Relaxed structures from a DFT study of HF adsorbed on hydroxylated wurtzite ZnO(0001), with 5.6 bridging OH per nm²

They can include metastable forms and reference structures, such as a clean host or a free molecule. Learned potentials proposed many of the starting structures, and made any amorphous part.

A slab (FH13O54Zn48), relaxed in r2SCAN+rVV10 with the first 54 atoms held:
116
Lattice="11.174 0 0 -5.587 9.677 0 0 0 29" pbc="T T F"
H 0.863 1.576 5
H 6.45 1.576 5
H 0.863 4.802 5
H 6.45 4.801 5
H 0.863 8.027 5
H 6.45 8.027 5
O 0.86 1.577 5.964
O 6.447 1.577 5.964
O 3.672 3.197 5.997
O 9.259 3.197 5.997
O 0.86 4.803 5.964
O 6.447 4.803 5.964
O -1.915 6.423 5.997
O 3.672 6.423 5.997
O 0.86 8.028 5.964
O 6.447 8.029 5.964
O -1.915 9.648 5.997
O 3.672 9.649 5.997
Zn 4.475 1.585 6.592
Zn 10.062 1.585 6.592
Zn 1.898 3.19 6.626
Zn 7.486 3.19 6.626
Zn -1.112 4.81 6.592
Zn 4.475 4.81 6.592
Zn -3.688 6.416 6.626
Zn 1.899 6.416 6.626
Zn -1.112 8.036 6.592
Zn 4.475 8.036 6.592
Zn -3.688 9.642 6.626
Zn 1.898 9.642 6.626
O 4.606 1.587 8.586
O 10.193 1.587 8.586
O 1.752 3.179 8.559
O 7.339 3.179 8.559
O -0.981 4.812 8.586
O 4.606 4.812 8.586
O 1.752 6.405 8.559
O 7.339 6.405 8.559
O -0.981 8.038 8.586
O 4.606 8.038 8.586
O -3.836 9.63 8.559
O 1.752 9.63 8.559
Zn 3.638 3.2 9.166
Zn 9.225 3.2 9.166
Zn -1.949 6.425 9.166
Zn 3.638 6.425 9.166
Zn -1.949 9.651 9.166
Zn 3.638 9.651 9.166
Zn 0.864 1.565 9.272
Zn 6.451 1.565 9.272
Zn 0.864 4.791 9.272
Zn 6.451 4.79 9.272
Zn 0.864 8.016 9.272
Zn 6.451 8.016 9.272
O 3.621 3.155 11.136
O 9.173 3.23 11.139
O -1.994 6.449 11.147
O 3.559 6.406 11.142
O -1.977 9.625 11.142
O 3.641 9.664 11.103
O 0.887 1.577 11.207
O 6.461 1.608 11.215
O 6.455 4.776 11.223
O 0.88 8.017 11.24
O 6.442 8.012 11.203
O 0.889 4.796 11.259
Zn 10.153 1.615 11.684
Zn -1.036 4.835 11.714
Zn 4.548 4.796 11.695
Zn 4.541 8.023 11.69
Zn 4.574 1.546 11.768
Zn -1.018 8.039 11.79
Zn 1.813 9.67 11.828
Zn 1.816 3.158 11.912
Zn 7.338 6.402 11.899
Zn -3.814 9.621 11.885
Zn 7.371 3.186 11.988
Zn 1.77 6.421 11.988
O 10.168 1.688 13.606
O 4.478 4.783 13.625
O 4.478 8.022 13.613
O 4.582 1.463 13.713
O -1.03 4.927 13.669
O 7.52 0.064 13.751
O -0.973 8.029 13.759
O -3.867 9.592 13.839
O 1.863 3.107 13.918
O 7.277 6.399 13.869
O 7.413 3.211 13.991
O 1.732 6.424 14.082
Zn 9.361 0.039 14.278
Zn 3.773 3.116 14.349
Zn -1.847 3.268 14.349
Zn 3.703 6.41 14.345
Zn -2.003 6.474 14.284
Zn 0.774 4.688 14.413
Zn -1.991 9.609 14.371
Zn 0.724 1.536 14.537
Zn 6.233 8.026 14.535
Zn 0.86 8.242 14.489
Zn 6.235 4.787 14.565
Zn 6.362 1.535 14.67
O 10.896 0.026 15.656
O 5.302 3.196 15.713
O -0.232 3.356 15.683
O 5.301 6.428 15.714
O 0.605 9.606 15.924
O -2.156 6.791 16.33
F -2.152 9.267 16.297
H -2.144 7.813 16.411
H -0.235 9.548 16.402
H 10.768 0.068 16.607
H -0.322 3.484 16.631
H -3.037 6.526 16.617
H 5.17 3.162 16.665
H 5.122 6.448 16.658

A slab (FH13O54Zn48), relaxed in r2SCAN+rVV10 with the first 54 atoms held:
116
Lattice="11.174 0 0 -5.587 9.677 0 0 0 29" pbc="T T F"
H 0.863 1.576 5
H 6.45 1.576 5
H 0.863 4.802 5
H 6.45 4.801 5
H 0.863 8.027 5
H 6.45 8.027 5
O 0.86 1.577 5.964
O 6.447 1.577 5.964
O 3.672 3.197 5.997
O 9.259 3.197 5.997
O 0.86 4.803 5.964
O 6.447 4.803 5.964
O -1.915 6.423 5.997
O 3.672 6.423 5.997
O 0.86 8.028 5.964
O 6.447 8.029 5.964
O -1.915 9.648 5.997
O 3.672 9.649 5.997
Zn 4.475 1.585 6.592
Zn 10.062 1.585 6.592
Zn 1.898 3.19 6.626
Zn 7.486 3.19 6.626
Zn -1.112 4.81 6.592
Zn 4.475 4.81 6.592
Zn -3.688 6.416 6.626
Zn 1.899 6.416 6.626
Zn -1.112 8.036 6.592
Zn 4.475 8.036 6.592
Zn -3.688 9.642 6.626
Zn 1.898 9.642 6.626
O 4.606 1.587 8.586
O 10.193 1.587 8.586
O 1.752 3.179 8.559
O 7.339 3.179 8.559
O -0.981 4.812 8.586
O 4.606 4.812 8.586
O 1.752 6.405 8.559
O 7.339 6.405 8.559
O -0.981 8.038 8.586
O 4.606 8.038 8.586
O -3.836 9.63 8.559
O 1.752 9.63 8.559
Zn 3.638 3.2 9.166
Zn 9.225 3.2 9.166
Zn -1.949 6.425 9.166
Zn 3.638 6.425 9.166
Zn -1.949 9.651 9.166
Zn 3.638 9.651 9.166
Zn 0.864 1.565 9.272
Zn 6.451 1.565 9.272
Zn 0.864 4.791 9.272
Zn 6.451 4.79 9.272
Zn 0.864 8.016 9.272
Zn 6.451 8.016 9.272
O 3.593 3.162 11.147
O 9.146 3.205 11.142
O 3.586 6.382 11.139
O -1.966 6.457 11.136
O 3.641 9.625 11.103
O -1.977 9.664 11.142
O 0.856 1.589 11.203
O 6.467 1.584 11.239
O 0.869 4.824 11.223
O 0.874 7.993 11.215
O 6.474 8.024 11.207
O 6.476 4.805 11.259
Zn 10.128 1.589 11.69
Zn -1.039 4.816 11.695
Zn 4.551 4.777 11.713
Zn 4.566 7.997 11.684
Zn 4.569 1.573 11.789
Zn -1.013 8.066 11.768
Zn 1.813 9.608 11.829
Zn 1.752 3.198 11.901
Zn 7.403 6.443 11.912
Zn -3.815 9.657 11.885
Zn 7.357 3.181 11.988
Zn 1.784 6.415 11.989
O 10.065 1.587 13.613
O -1.108 4.826 13.624
O 4.58 7.923 13.606
O 4.557 4.683 13.669
O -1.005 8.146 13.713
O 1.72 0.011 13.839
O 4.614 1.579 13.758
O 1.932 9.542 13.752
O 1.691 3.205 13.871
O -3.723 6.498 13.916
O 1.825 6.393 13.992
O 7.318 3.181 14.081
Zn 3.586 3.136 14.284
Zn 9.29 3.199 14.344
Zn 3.74 6.342 14.347
Zn -1.814 6.492 14.348
Zn 3.774 9.571 14.278
Zn 3.595 0 14.371
Zn 6.361 4.918 14.411
Zn 6.446 1.364 14.489
Zn 0.647 1.579 14.536
Zn 6.311 8.069 14.538
Zn 0.648 4.818 14.566
Zn 0.774 8.071 14.671
O -0.289 3.182 15.713
O 5.358 6.257 15.681
O -0.285 6.414 15.713
O 5.309 9.585 15.656
O 6.19 0 15.925
F 3.435 0.351 16.296
O 3.455 2.825 16.333
H 5.35 0.059 16.402
H 3.457 1.803 16.413
H 2.583 3.101 16.635
H 5.269 6.132 16.63
H 5.182 9.549 16.608
H -0.465 3.166 16.658
H -0.419 6.451 16.664

A slab (FH13O54Zn48), relaxed in r2SCAN+rVV10 with the first 54 atoms held:
116
Lattice="11.174 0 0 -5.587 9.677 0 0 0 29" pbc="T T F"
H 0.863 1.576 5
H 6.45 1.576 5
H 0.863 4.802 5
H 6.45 4.801 5
H 0.863 8.027 5
H 6.45 8.027 5
O 0.86 1.577 5.964
O 6.447 1.577 5.964
O 3.672 3.197 5.997
O 9.259 3.197 5.997
O 0.86 4.803 5.964
O 6.447 4.803 5.964
O -1.915 6.423 5.997
O 3.672 6.423 5.997
O 0.86 8.028 5.964
O 6.447 8.029 5.964
O -1.915 9.648 5.997
O 3.672 9.649 5.997
Zn 4.475 1.585 6.592
Zn 10.062 1.585 6.592
Zn 1.898 3.19 6.626
Zn 7.486 3.19 6.626
Zn -1.112 4.81 6.592
Zn 4.475 4.81 6.592
Zn -3.688 6.416 6.626
Zn 1.899 6.416 6.626
Zn -1.112 8.036 6.592
Zn 4.475 8.036 6.592
Zn -3.688 9.642 6.626
Zn 1.898 9.642 6.626
O 4.606 1.587 8.586
O 10.193 1.587 8.586
O 1.752 3.179 8.559
O 7.339 3.179 8.559
O -0.981 4.812 8.586
O 4.606 4.812 8.586
O 1.752 6.405 8.559
O 7.339 6.405 8.559
O -0.981 8.038 8.586
O 4.606 8.038 8.586
O -3.836 9.63 8.559
O 1.752 9.63 8.559
Zn 3.638 3.2 9.166
Zn 9.225 3.2 9.166
Zn -1.949 6.425 9.166
Zn 3.638 6.425 9.166
Zn -1.949 9.651 9.166
Zn 3.638 9.651 9.166
Zn 0.864 1.565 9.272
Zn 6.451 1.565 9.272
Zn 0.864 4.791 9.272
Zn 6.451 4.79 9.272
Zn 0.864 8.016 9.272
Zn 6.451 8.016 9.272
O 3.576 3.195 11.124
O 9.165 3.195 11.124
O -2.011 6.416 11.124
O 3.578 6.416 11.124
O -2.009 9.644 11.139
O 3.586 9.644 11.119
O 0.894 1.566 11.241
O 6.473 1.577 11.223
O 0.883 4.799 11.23
O 6.47 4.801 11.23
O 0.886 8.023 11.224
O 6.481 8.034 11.241
Zn 4.558 1.588 11.669
Zn 10.142 1.582 11.665
Zn -1.033 4.806 11.679
Zn 4.553 4.805 11.679
Zn -1.029 8.023 11.669
Zn 4.556 8.029 11.665
Zn 1.782 9.639 11.942
Zn 1.779 3.191 11.961
Zn 7.363 3.187 11.957
Zn 1.776 6.413 11.957
Zn 7.366 6.409 11.96
Zn -3.803 9.639 11.984
O 4.548 1.604 13.594
O 10.102 1.586 13.587
O -1.063 4.805 13.602
O 4.523 4.803 13.603
O -1.039 8.004 13.595
O 4.516 8.023 13.587
O 1.801 9.64 13.927
O 1.789 3.196 13.968
O 7.374 3.192 13.964
O 1.787 6.412 13.965
O 7.376 6.407 13.968
O -3.765 9.639 14.049
Zn 3.704 3.193 14.328
Zn 9.284 3.198 14.305
Zn -1.882 6.415 14.327
Zn 3.698 6.412 14.304
Zn -1.763 9.642 14.28
Zn 3.699 9.643 14.3
Zn 0.628 1.629 14.57
Zn 6.281 1.581 14.579
Zn 0.661 4.812 14.575
Zn 6.247 4.793 14.576
Zn 0.694 8.024 14.579
Zn 6.219 7.979 14.568
H -3.542 9.665 15.573
O -0.333 3.194 15.695
O 5.266 3.202 15.7
O -0.321 6.408 15.7
O 5.255 6.418 15.695
O -0.184 9.643 15.676
O 5.238 9.645 15.663
F 2.435 0.016 16.478
H -0.445 3.162 16.649
H 5.142 6.452 16.648
H -0.498 9.648 16.584
H 5.17 9.649 16.621
H 5.128 3.197 16.651
H -0.456 6.415 16.651

A slab (FH13O54Zn48), relaxed in r2SCAN+rVV10 with the first 54 atoms held:
116
Lattice="11.174 0 0 -5.587 9.677 0 0 0 29" pbc="T T F"
H 0.863 1.576 5
H 6.45 1.576 5
H 0.863 4.802 5
H 6.45 4.801 5
H 0.863 8.027 5
H 6.45 8.027 5
O 0.86 1.577 5.964
O 6.447 1.577 5.964
O 3.672 3.197 5.997
O 9.259 3.197 5.997
O 0.86 4.803 5.964
O 6.447 4.803 5.964
O -1.915 6.423 5.997
O 3.672 6.423 5.997
O 0.86 8.028 5.964
O 6.447 8.029 5.964
O -1.915 9.648 5.997
O 3.672 9.649 5.997
Zn 4.475 1.585 6.592
Zn 10.062 1.585 6.592
Zn 1.898 3.19 6.626
Zn 7.486 3.19 6.626
Zn -1.112 4.81 6.592
Zn 4.475 4.81 6.592
Zn -3.688 6.416 6.626
Zn 1.899 6.416 6.626
Zn -1.112 8.036 6.592
Zn 4.475 8.036 6.592
Zn -3.688 9.642 6.626
Zn 1.898 9.642 6.626
O 4.606 1.587 8.586
O 10.193 1.587 8.586
O 1.752 3.179 8.559
O 7.339 3.179 8.559
O -0.981 4.812 8.586
O 4.606 4.812 8.586
O 1.752 6.405 8.559
O 7.339 6.405 8.559
O -0.981 8.038 8.586
O 4.606 8.038 8.586
O -3.836 9.63 8.559
O 1.752 9.63 8.559
Zn 3.638 3.2 9.166
Zn 9.225 3.2 9.166
Zn -1.949 6.425 9.166
Zn 3.638 6.425 9.166
Zn -1.949 9.651 9.166
Zn 3.638 9.651 9.166
Zn 0.864 1.565 9.272
Zn 6.451 1.565 9.272
Zn 0.864 4.791 9.272
Zn 6.451 4.79 9.272
Zn 0.864 8.016 9.272
Zn 6.451 8.016 9.272
O 3.587 3.162 11.134
O 9.205 3.21 11.134
O -2.006 6.369 11.126
O 3.582 6.405 11.125
O -2.004 9.624 11.126
O 3.586 9.639 11.117
O 0.897 1.562 11.226
O 6.468 1.613 11.231
O 6.446 4.806 11.219
O 6.473 8.043 11.221
O 0.88 8.06 11.228
O 0.89 4.809 11.259
Zn 4.552 1.548 11.706
Zn 10.154 1.575 11.666
Zn 4.541 4.786 11.697
Zn -1.052 7.998 11.664
Zn 4.561 8.023 11.666
Zn -1.021 4.806 11.788
Zn 7.376 0.004 11.917
Zn 1.784 3.168 11.944
Zn 7.397 3.228 11.927
Zn 7.353 6.419 11.929
Zn 1.783 6.453 11.925
Zn -3.795 9.635 11.984
O 4.548 1.461 13.643
O 10.131 1.525 13.578
O 4.463 4.739 13.625
O -1.065 7.892 13.572
O 4.502 7.988 13.582
O -0.974 4.783 13.749
O 7.382 0.08 13.938
O 7.444 3.279 13.919
O 7.299 6.415 13.901
O 1.792 3.139 13.971
O 1.778 6.547 13.959
O -3.775 9.626 13.987
Zn 3.718 3.087 14.328
Zn 3.707 6.39 14.337
Zn 3.713 9.605 14.301
Zn 6.331 1.699 14.448
Zn 9.35 3.136 14.38
Zn 0.881 4.844 14.413
Zn -1.984 6.363 14.367
Zn 0.684 8.169 14.431
Zn -1.855 9.51 14.39
Zn 0.664 1.522 14.583
Zn 6.234 4.816 14.565
Zn 6.241 8.006 14.565
O 5.339 3.087 15.657
O 5.245 6.34 15.696
O 5.228 9.49 15.708
O -0.401 9.237 15.787
O -0.531 2.734 15.917
F -1.483 6.565 16.221
O 0.56 5.018 16.404
H -0.729 8.583 16.421
H 0.13 4.119 16.488
H -0.208 5.654 16.462
H -0.863 2.094 16.553
H 5.257 2.949 16.605
H 5.122 6.268 16.646
H 5.111 9.305 16.644

A slab (FH13O54Zn48), relaxed in r2SCAN+rVV10 with the first 54 atoms held:
116
Lattice="11.174 0 0 -5.587 9.677 0 0 0 29" pbc="T T F"
H 0.863 1.576 5
H 6.45 1.576 5
H 0.863 4.802 5
H 6.45 4.801 5
H 0.863 8.027 5
H 6.45 8.027 5
O 0.86 1.577 5.964
O 6.447 1.577 5.964
O 3.672 3.197 5.997
O 9.259 3.197 5.997
O 0.86 4.803 5.964
O 6.447 4.803 5.964
O -1.915 6.423 5.997
O 3.672 6.423 5.997
O 0.86 8.028 5.964
O 6.447 8.029 5.964
O -1.915 9.648 5.997
O 3.672 9.649 5.997
Zn 4.475 1.585 6.592
Zn 10.062 1.585 6.592
Zn 1.898 3.19 6.626
Zn 7.486 3.19 6.626
Zn -1.112 4.81 6.592
Zn 4.475 4.81 6.592
Zn -3.688 6.416 6.626
Zn 1.899 6.416 6.626
Zn -1.112 8.036 6.592
Zn 4.475 8.036 6.592
Zn -3.688 9.642 6.626
Zn 1.898 9.642 6.626
O 4.606 1.587 8.586
O 10.193 1.587 8.586
O 1.752 3.179 8.559
O 7.339 3.179 8.559
O -0.981 4.812 8.586
O 4.606 4.812 8.586
O 1.752 6.405 8.559
O 7.339 6.405 8.559
O -0.981 8.038 8.586
O 4.606 8.038 8.586
O -3.836 9.63 8.559
O 1.752 9.63 8.559
Zn 3.638 3.2 9.166
Zn 9.225 3.2 9.166
Zn -1.949 6.425 9.166
Zn 3.638 6.425 9.166
Zn -1.949 9.651 9.166
Zn 3.638 9.651 9.166
Zn 0.864 1.565 9.272
Zn 6.451 1.565 9.272
Zn 0.864 4.791 9.272
Zn 6.451 4.79 9.272
Zn 0.864 8.016 9.272
Zn 6.451 8.016 9.272
O 9.208 0.006 11.136
O 3.641 3.173 11.104
O 9.197 3.212 11.142
O -1.993 6.388 11.146
O 3.559 6.43 11.142
O -2.001 9.608 11.139
O 0.874 1.542 11.215
O 6.474 1.573 11.207
O 0.881 4.81 11.239
O 6.443 4.816 11.203
O 6.456 8.05 11.223
O 0.89 8.031 11.259
Zn 4.566 1.546 11.685
Zn 4.542 4.815 11.69
Zn -1.035 8.003 11.711
Zn 4.548 8.041 11.694
Zn 10.161 1.615 11.768
Zn 1.813 3.157 11.829
Zn -1.017 4.798 11.789
Zn 7.359 3.206 11.885
Zn 7.339 6.424 11.902
Zn 1.816 9.669 11.913
Zn 1.77 6.407 11.987
Zn -3.803 9.641 11.989
O 4.581 1.471 13.608
O 4.479 4.813 13.613
O 4.479 8.051 13.623
O 10.169 1.694 13.713
O -1.029 7.91 13.665
O 1.933 3.091 13.753
O 7.308 3.239 13.839
O -0.973 4.806 13.757
O 7.45 0.048 13.918
O 7.279 6.43 13.873
O -3.762 9.62 13.992
O 1.731 6.408 14.08
Zn 9.36 0.04 14.348
Zn 3.775 3.12 14.277
Zn -1.999 6.364 14.282
Zn 3.701 6.425 14.344
Zn -1.847 9.567 14.348
Zn 9.184 3.226 14.37
Zn 0.773 8.144 14.413
Zn 6.312 1.62 14.536
Zn 0.86 4.59 14.488
Zn 6.234 4.806 14.538
Zn 6.234 8.042 14.566
Zn 0.775 1.62 14.671
O 5.313 3.134 15.656
O 5.294 6.409 15.712
O -0.233 9.476 15.683
O 5.301 9.635 15.714
O 0.602 3.225 15.922
F 9.02 3.589 16.293
O -2.103 6.059 16.331
H -0.238 3.287 16.398
H -2.121 5.035 16.411
H 5.186 3.097 16.608
H -0.324 9.344 16.631
H -2.957 6.358 16.66
H 5.12 6.395 16.657
H 5.166 9.666 16.665

A slab (FH13O54Zn48), relaxed in r2SCAN+rVV10 with the first 54 atoms held:
116
Lattice="11.174 0 0 -5.587 9.677 0 0 0 29" pbc="T T F"
H 0.863 1.576 5
H 6.45 1.576 5
H 0.863 4.802 5
H 6.45 4.801 5
H 0.863 8.027 5
H 6.45 8.027 5
O 0.86 1.577 5.964
O 6.447 1.577 5.964
O 3.672 3.197 5.997
O 9.259 3.197 5.997
O 0.86 4.803 5.964
O 6.447 4.803 5.964
O -1.915 6.423 5.997
O 3.672 6.423 5.997
O 0.86 8.028 5.964
O 6.447 8.029 5.964
O -1.915 9.648 5.997
O 3.672 9.649 5.997
Zn 4.475 1.585 6.592
Zn 10.062 1.585 6.592
Zn 1.898 3.19 6.626
Zn 7.486 3.19 6.626
Zn -1.112 4.81 6.592
Zn 4.475 4.81 6.592
Zn -3.688 6.416 6.626
Zn 1.899 6.416 6.626
Zn -1.112 8.036 6.592
Zn 4.475 8.036 6.592
Zn -3.688 9.642 6.626
Zn 1.898 9.642 6.626
O 4.606 1.587 8.586
O 10.193 1.587 8.586
O 1.752 3.179 8.559
O 7.339 3.179 8.559
O -0.981 4.812 8.586
O 4.606 4.812 8.586
O 1.752 6.405 8.559
O 7.339 6.405 8.559
O -0.981 8.038 8.586
O 4.606 8.038 8.586
O -3.836 9.63 8.559
O 1.752 9.63 8.559
Zn 3.638 3.2 9.166
Zn 9.225 3.2 9.166
Zn -1.949 6.425 9.166
Zn 3.638 6.425 9.166
Zn -1.949 9.651 9.166
Zn 3.638 9.651 9.166
Zn 0.864 1.565 9.272
Zn 6.451 1.565 9.272
Zn 0.864 4.791 9.272
Zn 6.451 4.79 9.272
Zn 0.864 8.016 9.272
Zn 6.451 8.016 9.272
O 3.577 3.198 11.114
O 9.181 3.16 11.142
O -2.014 6.412 11.116
O 3.58 6.419 11.132
O -1.977 9.643 11.108
O 0.877 1.599 11.239
O 6.471 1.601 11.221
O 0.881 4.828 11.219
O 6.482 4.778 11.226
O 0.884 8.007 11.219
O 6.467 8.008 11.239
O 3.608 9.652 11.182
Zn 4.555 1.595 11.672
Zn -1.034 4.798 11.674
Zn 4.563 4.802 11.674
Zn -1.032 8.014 11.675
Zn 4.557 7.999 11.71
Zn 10.163 1.601 11.782
Zn 1.785 3.234 11.939
Zn 7.374 6.378 11.945
Zn -3.784 9.648 11.868
Zn 1.729 9.642 11.888
Zn 7.388 3.188 12.002
Zn 1.784 6.412 12
O 4.514 1.588 13.586
O -1.092 4.801 13.575
O 4.544 4.785 13.583
O -1.078 8.015 13.588
O 4.562 7.997 13.685
O 10.204 1.534 13.784
O 1.798 3.287 13.934
O -3.753 9.645 13.85
O 1.733 9.644 13.894
O 7.411 3.175 14.001
O 1.806 6.436 13.993
O 7.358 6.368 13.968
Zn 3.622 9.611 14.032
Zn 3.704 3.195 14.321
Zn -1.886 6.402 14.323
Zn -1.85 9.642 14.303
Zn 3.713 6.358 14.418
Zn 6.41 8.026 14.369
Zn 0.893 1.627 14.46
Zn -1.849 3.215 14.463
Zn 6.242 1.591 14.574
Zn 0.608 4.847 14.63
Zn 6.233 4.773 14.613
Zn 0.647 8.028 14.59
O 5.238 3.127 15.71
O -0.367 6.509 15.688
O -0.294 9.651 15.672
O -0.526 3.631 15.875
O 5.068 6.107 15.899
O 5.81 8.736 16.155
F 1.07 1.356 16.381
H -0.121 2.904 16.369
H -4.977 9.6 16.499
H 4.756 5.497 16.574
H -0.472 6.256 16.609
H -0.453 9.602 16.619
H 5.106 2.994 16.653
H 5.641 8.033 16.793

A slab (FH13O54Zn48), relaxed in r2SCAN+rVV10 with the first 54 atoms held:
116
Lattice="11.174 0 0 -5.587 9.677 0 0 0 29" pbc="T T F"
H 0.863 1.576 5
H 6.45 1.576 5
H 0.863 4.802 5
H 6.45 4.801 5
H 0.863 8.027 5
H 6.45 8.027 5
O 0.86 1.577 5.964
O 6.447 1.577 5.964
O 3.672 3.197 5.997
O 9.259 3.197 5.997
O 0.86 4.803 5.964
O 6.447 4.803 5.964
O -1.915 6.423 5.997
O 3.672 6.423 5.997
O 0.86 8.028 5.964
O 6.447 8.029 5.964
O -1.915 9.648 5.997
O 3.672 9.649 5.997
Zn 4.475 1.585 6.592
Zn 10.062 1.585 6.592
Zn 1.898 3.19 6.626
Zn 7.486 3.19 6.626
Zn -1.112 4.81 6.592
Zn 4.475 4.81 6.592
Zn -3.688 6.416 6.626
Zn 1.899 6.416 6.626
Zn -1.112 8.036 6.592
Zn 4.475 8.036 6.592
Zn -3.688 9.642 6.626
Zn 1.898 9.642 6.626
O 4.606 1.587 8.586
O 10.193 1.587 8.586
O 1.752 3.179 8.559
O 7.339 3.179 8.559
O -0.981 4.812 8.586
O 4.606 4.812 8.586
O 1.752 6.405 8.559
O 7.339 6.405 8.559
O -0.981 8.038 8.586
O 4.606 8.038 8.586
O -3.836 9.63 8.559
O 1.752 9.63 8.559
Zn 3.638 3.2 9.166
Zn 9.225 3.2 9.166
Zn -1.949 6.425 9.166
Zn 3.638 6.425 9.166
Zn -1.949 9.651 9.166
Zn 3.638 9.651 9.166
Zn 0.864 1.565 9.272
Zn 6.451 1.565 9.272
Zn 0.864 4.791 9.272
Zn 6.451 4.79 9.272
Zn 0.864 8.016 9.272
Zn 6.451 8.016 9.272
O 3.579 3.194 11.139
O 9.174 3.194 11.119
O -2.008 6.421 11.124
O 3.577 6.421 11.124
O -2.009 9.642 11.124
O 3.579 9.643 11.124
O 0.895 1.583 11.241
O 6.474 1.572 11.223
O 0.895 4.793 11.241
O 6.474 4.804 11.223
O 0.884 8.025 11.23
O 6.471 8.027 11.23
Zn 4.559 1.573 11.669
Zn 10.143 1.579 11.666
Zn -1.03 4.808 11.666
Zn 4.559 4.815 11.669
Zn -1.032 8.033 11.679
Zn 4.554 8.032 11.679
Zn 7.37 3.188 11.942
Zn 1.785 3.188 11.985
Zn 1.781 6.418 11.961
Zn 7.365 6.413 11.957
Zn -3.807 9.636 11.96
Zn 1.778 9.64 11.957
O 4.55 1.554 13.594
O 10.104 1.573 13.588
O -1.069 4.813 13.588
O 4.55 4.833 13.595
O -1.062 8.033 13.603
O 4.525 8.031 13.603
O 7.391 3.19 13.928
O 1.824 3.19 14.049
O 1.791 6.423 13.968
O 7.376 6.418 13.965
O -3.797 9.634 13.968
O 1.789 9.639 13.965
Zn 3.826 3.193 14.279
Zn 9.289 3.193 14.301
Zn -1.887 6.425 14.305
Zn 3.706 6.421 14.327
Zn -1.881 9.643 14.328
Zn 3.699 9.639 14.305
Zn 0.632 1.527 14.569
Zn 6.283 1.575 14.579
Zn 6.284 4.808 14.579
Zn 0.633 4.854 14.57
Zn 0.662 8.039 14.576
Zn 6.249 8.02 14.575
H 2.05 3.178 15.575
O -0.346 3.195 15.664
O 5.406 3.194 15.676
O -0.33 6.421 15.696
O 5.268 6.43 15.701
O -0.319 9.636 15.701
O 5.256 9.645 15.696
F 2.445 3.165 16.478
H 10.731 0.005 16.649
H -0.416 3.196 16.622
H 5.089 3.196 16.583
H -0.443 6.393 16.649
H 5.133 6.428 16.652
H -0.456 9.648 16.652

A slab (FH13O54Zn48), relaxed in r2SCAN+rVV10 with the first 54 atoms held:
116
Lattice="11.174 0 0 -5.587 9.677 0 0 0 29" pbc="T T F"
H 0.863 1.576 5
H 6.45 1.576 5
H 0.863 4.802 5
H 6.45 4.801 5
H 0.863 8.027 5
H 6.45 8.027 5
O 0.86 1.577 5.964
O 6.447 1.577 5.964
O 3.672 3.197 5.997
O 9.259 3.197 5.997
O 0.86 4.803 5.964
O 6.447 4.803 5.964
O -1.915 6.423 5.997
O 3.672 6.423 5.997
O 0.86 8.028 5.964
O 6.447 8.029 5.964
O -1.915 9.648 5.997
O 3.672 9.649 5.997
Zn 4.475 1.585 6.592
Zn 10.062 1.585 6.592
Zn 1.898 3.19 6.626
Zn 7.486 3.19 6.626
Zn -1.112 4.81 6.592
Zn 4.475 4.81 6.592
Zn -3.688 6.416 6.626
Zn 1.899 6.416 6.626
Zn -1.112 8.036 6.592
Zn 4.475 8.036 6.592
Zn -3.688 9.642 6.626
Zn 1.898 9.642 6.626
O 4.606 1.587 8.586
O 10.193 1.587 8.586
O 1.752 3.179 8.559
O 7.339 3.179 8.559
O -0.981 4.812 8.586
O 4.606 4.812 8.586
O 1.752 6.405 8.559
O 7.339 6.405 8.559
O -0.981 8.038 8.586
O 4.606 8.038 8.586
O -3.836 9.63 8.559
O 1.752 9.63 8.559
Zn 3.638 3.2 9.166
Zn 9.225 3.2 9.166
Zn -1.949 6.425 9.166
Zn 3.638 6.425 9.166
Zn -1.949 9.651 9.166
Zn 3.638 9.651 9.166
Zn 0.864 1.565 9.272
Zn 6.451 1.565 9.272
Zn 0.864 4.791 9.272
Zn 6.451 4.79 9.272
Zn 0.864 8.016 9.272
Zn 6.451 8.016 9.272
O 9.168 0.015 11.127
O 3.586 3.222 11.134
O 9.204 3.175 11.134
O -2.002 6.423 11.117
O 3.583 6.438 11.126
O -2.005 9.657 11.124
O 6.446 1.569 11.22
O 0.897 4.813 11.226
O 6.468 4.762 11.231
O 0.886 8.009 11.221
O 6.467 7.992 11.228
O 0.889 1.565 11.259
Zn 4.541 1.599 11.697
Zn -1.02 4.81 11.665
Zn 4.552 4.837 11.705
Zn -1.026 8.039 11.666
Zn 4.535 8.063 11.665
Zn 10.153 1.579 11.788
Zn 7.397 3.147 11.928
Zn 1.783 3.207 11.943
Zn 7.375 6.371 11.916
Zn -3.804 9.6 11.924
Zn 1.766 9.633 11.929
Zn 1.792 6.417 11.984
O 4.463 1.641 13.624
O -1.043 4.856 13.578
O 4.547 4.919 13.641
O -1.086 8.07 13.582
O 4.521 8.166 13.574
O 10.199 1.599 13.749
O 7.443 3.1 13.921
O 7.382 6.298 13.936
O 1.712 9.641 13.902
O 1.791 3.238 13.971
O 1.811 6.429 13.987
O -3.81 9.508 13.959
Zn 3.717 3.293 14.327
Zn -1.874 6.453 14.301
Zn -1.881 9.668 14.336
Zn 9.19 0.019 14.369
Zn 0.878 1.534 14.413
Zn -1.826 3.246 14.379
Zn 3.731 6.546 14.389
Zn 6.271 7.886 14.429
Zn 6.329 4.682 14.45
Zn 6.232 1.564 14.565
Zn 0.665 4.855 14.581
Zn 0.653 8.049 14.565
O 5.243 0.041 15.696
O 5.336 3.293 15.658
O -0.362 6.569 15.709
O 5.191 6.809 15.782
O -0.53 3.649 15.916
F 4.103 9.495 16.224
O 0.56 1.365 16.406
H 4.87 7.449 16.432
H -0.208 0.729 16.465
H 0.132 2.264 16.488
H -0.86 4.292 16.549
H 5.119 0.114 16.646
H 5.253 3.431 16.605
H -0.481 6.761 16.643
